Relaxed point defects in ThSn2O4 (I4/mmm)

Each is one defect in a periodic cell, named by the atoms that it adds and removes. Nearby atoms may have rearranged, and its site needn't be the most stable one. Unless it was free, the lattice is the bulk crystal's, which may come from another functional.

In in place of one Sn atom (InO36Sn17Th9, charge +1), loosely relaxed in r2SCAN+rVV10:
63
Lattice="-5.8631 -5.8631 -7.4936 -5.8631 5.8631 -7.4936 5.8631 -5.8631 -7.4936" pbc="T T T"
Sn -3.943 -3.944 -19.988
In -5.864 -5.856 -17.459
O -1.956 -7.815 -16.402
O -3.891 -5.858 -16.402
O -5.864 -3.874 -16.402
O -1.955 -3.9 -16.402
O -7.824 -1.948 -16.405
O -3.903 -1.949 -16.404
Th -3.903 -3.906 -14.988
O 0.001 -9.785 -13.619
O -1.945 -7.855 -13.564
O -3.907 -5.869 -13.586
O 0.001 -5.87 -13.598
O -5.863 -3.905 -13.592
O -1.944 -3.888 -13.564
O -7.848 -1.951 -13.563
O -3.876 -1.951 -13.563
O 0 -1.95 -13.619
O -9.784 -0.006 -13.618
O -5.862 -0.005 -13.596
O -1.94 -0.006 -13.618
Sn -1.947 -5.869 -12.483
Sn 1.949 -5.868 -12.482
Sn -5.862 -1.952 -12.476
Sn -1.92 -1.929 -12.496
Sn 1.921 -1.929 -12.496
Sn -5.862 1.944 -12.472
Sn -1.919 1.918 -12.493
Sn -3.9 -7.822 -10.033
Sn -0.001 -7.822 -10.018
Sn -3.899 -3.897 -10.031
Sn 0 -3.894 -10.012
Sn -7.831 0.003 -10.017
Sn -3.895 0.004 -10.018
O -3.907 -5.857 -8.947
O -0.001 -5.859 -8.922
O 3.905 -5.859 -8.947
O -5.863 -3.903 -8.948
O -1.962 -3.908 -8.91
O 1.96 -3.909 -8.909
O -3.909 -1.952 -8.909
O 0 -1.974 -8.911
O -5.863 0.003 -8.93
O -1.975 0.005 -8.907
O -3.91 1.964 -8.909
O -5.865 3.91 -8.949
Th -1.959 -5.864 -7.511
Th 1.96 -5.864 -7.511
Th -5.863 -1.957 -7.518
Th -1.955 -1.956 -7.5
Th 1.956 -1.957 -7.498
Th -5.862 1.954 -7.515
Th -1.961 1.955 -7.495
O -1.987 -3.921 -6.068
O 1.988 -3.922 -6.067
O -3.916 -1.992 -6.071
O 0.001 -1.972 -6.096
O -1.955 -0.006 -6.091
O -3.918 1.975 -6.069
Sn 0.001 -0.005 -5
Sn -1.965 -1.959 -2.538
Sn -1.964 1.965 -2.538
Th 0 -0.001 -0.062

In in place of one Sn atom (InO36Sn17Th9, atomic moments summing to 0.8 μB), loosely relaxed in r2SCAN+rVV10:
63
Lattice="-5.8631 -5.8631 -7.4936 -5.8631 5.8631 -7.4936 5.8631 -5.8631 -7.4936" pbc="T T T"
Sn -3.928 -3.926 -19.975
In -5.865 -5.856 -17.508
O -1.949 -7.821 -16.394
O -3.865 -5.857 -16.38
O -5.866 -3.851 -16.375
O -1.95 -3.889 -16.395
O -7.836 -1.94 -16.399
O -3.895 -1.941 -16.399
Th -3.913 -3.907 -14.99
O -0.001 -9.778 -13.593
O -1.95 -7.834 -13.574
O -3.908 -5.866 -13.574
O -0.001 -5.866 -13.582
O -5.864 -3.912 -13.58
O -1.95 -3.902 -13.575
O -7.83 -1.952 -13.569
O -3.897 -1.953 -13.569
O -0.002 -1.953 -13.593
O -9.776 -0.004 -13.596
O -5.863 -0.003 -13.583
O -1.951 -0.004 -13.596
Sn -1.953 -5.865 -12.474
Sn 1.952 -5.865 -12.474
Sn -5.864 -1.954 -12.472
Sn -1.936 -1.941 -12.478
Sn 1.935 -1.941 -12.48
Sn -1.936 1.936 -12.478
Sn -5.863 1.952 -12.471
Sn -3.91 -7.813 -10.013
Sn -0.002 -7.819 -9.996
Sn -7.82 -3.902 -10.011
Sn -3.909 -3.901 -10.011
Sn -0.002 -3.895 -9.996
Sn -7.827 0.004 -10.004
Sn -3.903 0.005 -10.005
O -3.912 -5.855 -8.912
O -0.002 -5.855 -8.9
O 3.909 -5.856 -8.911
O -5.865 -3.905 -8.914
O -1.971 -3.91 -8.905
O 1.968 -3.91 -8.905
O -3.918 -1.958 -8.902
O -0.002 -1.994 -8.884
O -5.865 0.006 -8.904
O -2.003 0.006 -8.885
O -3.917 1.974 -8.903
O -5.865 3.917 -8.915
Th -5.863 -5.861 -7.521
Th -1.952 -5.86 -7.498
Th 1.949 -5.861 -7.499
Th -5.863 -1.953 -7.5
Th -1.954 -1.952 -7.497
Th 1.951 -1.952 -7.498
Th -5.863 1.956 -7.5
Th -1.955 1.956 -7.496
O -1.968 -3.915 -6.075
O 1.966 -3.915 -6.075
O -3.914 -1.97 -6.08
O 0 -1.959 -6.086
O -1.956 -0.003 -6.081
O -3.914 1.961 -6.08
Sn -0.001 -0.001 -4.993
Sn -1.959 -1.95 -2.518
